Relaxed point defects in Sr2PbHfSi2O10 (P-1)

Each is one defect in a periodic cell, named by the atoms that it adds and removes. Nearby atoms may have rearranged, and its site needn't be the most stable one. Unless it was free, the lattice is the bulk crystal's, which may come from another functional.

One O vacancy (Hf5O49Pb5Si10Sr10), relaxed in r2SCAN:
79
Lattice="0.0183 7.8859 -6.8232 0.6951 8.7492 6.8724 10.4743 14.2913 6.872" pbc="T T T"
O 0.549 7.219 -4
Pb 1.073 9.397 -3.129
O 1.816 11.743 -2.811
Sr 4.093 10.979 -1.978
O 4.266 14.93 -1.672
Si 1.478 12.814 -1.634
O 1.748 7.07 -0.925
O 0.362 1.594 -0.666
O 6.844 18.24 -0.666
O 2.769 12.762 -0.626
Hf 4.426 13.873 0.046
Hf 0.4 8.236 0.126
Hf 8.458 19.388 0.051
O 1.968 9.465 0.689
O 6.05 15.027 0.717
O 0.594 4.155 0.867
O 4.665 9.654 0.883
O 3.027 15.194 0.91
O 7.081 20.751 0.915
O 0.515 7.188 1.698
Si 3.276 9.394 1.708
O 4.556 12.786 1.735
Si 1.617 14.895 1.708
Si 7.359 14.98 1.691
O 8.619 18.308 1.727
Si 5.688 20.503 1.744
O 2.725 18.339 1.847
Sr 8.904 22.459 1.753
Sr 0.664 11.232 1.992
Sr 6.349 11.235 1.997
Sr 4.648 16.839 1.991
Sr 2.32 5.584 2.094
O 3.337 7.945 2.485
O 1.714 13.44 2.483
O 7.461 13.527 2.479
O 5.768 19.06 2.531
O 9.672 24.697 2.539
O 2.963 10.515 2.867
O 7.068 16.098 2.857
O 5.375 21.622 2.918
Pb 3.554 12.667 3.488
Pb 7.617 18.235 3.465
O 5.799 9.282 4.03
O 4.151 14.799 4.055
O 8.213 20.342 4.063
O 7.865 22.975 4.319
O 1.341 6.395 4.421
O 5.429 11.848 4.396
O 3.906 17.397 4.373
O 9.498 17.4 4.377
Sr 8.823 25.288 4.847
Sr 2.439 8.629 4.919
Sr 6.443 14.152 4.928
Sr 10.556 19.711 4.851
Si 7.923 21.544 5.133
Si 5.495 10.411 5.202
O 2.55 12.557 5.226
O 8.258 12.631 5.217
Si 3.896 15.983 5.172
Si 9.565 15.967 5.179
O 6.612 18.163 5.195
O 8.168 15.73 6.011
O 6.558 21.32 6.018
O 9.301 21.619 6.045
O 10.536 26.777 6.015
O 4.117 10.17 6.062
O 5.16 15.895 6.207
Hf 6.761 17.093 6.874
Hf 2.677 11.483 6.989
O 10.824 29.231 7.536
O 4.336 12.638 7.615
O 8.362 18.29 7.552
O 9.466 23.939 7.702
O 6.907 15.966 8.531
Si 9.663 18.215 8.557
O 9.371 19.375 9.716
Pb 5.937 15.868 10.278
Pb 9.965 21.457 10.358
O 10.575 23.579 10.884
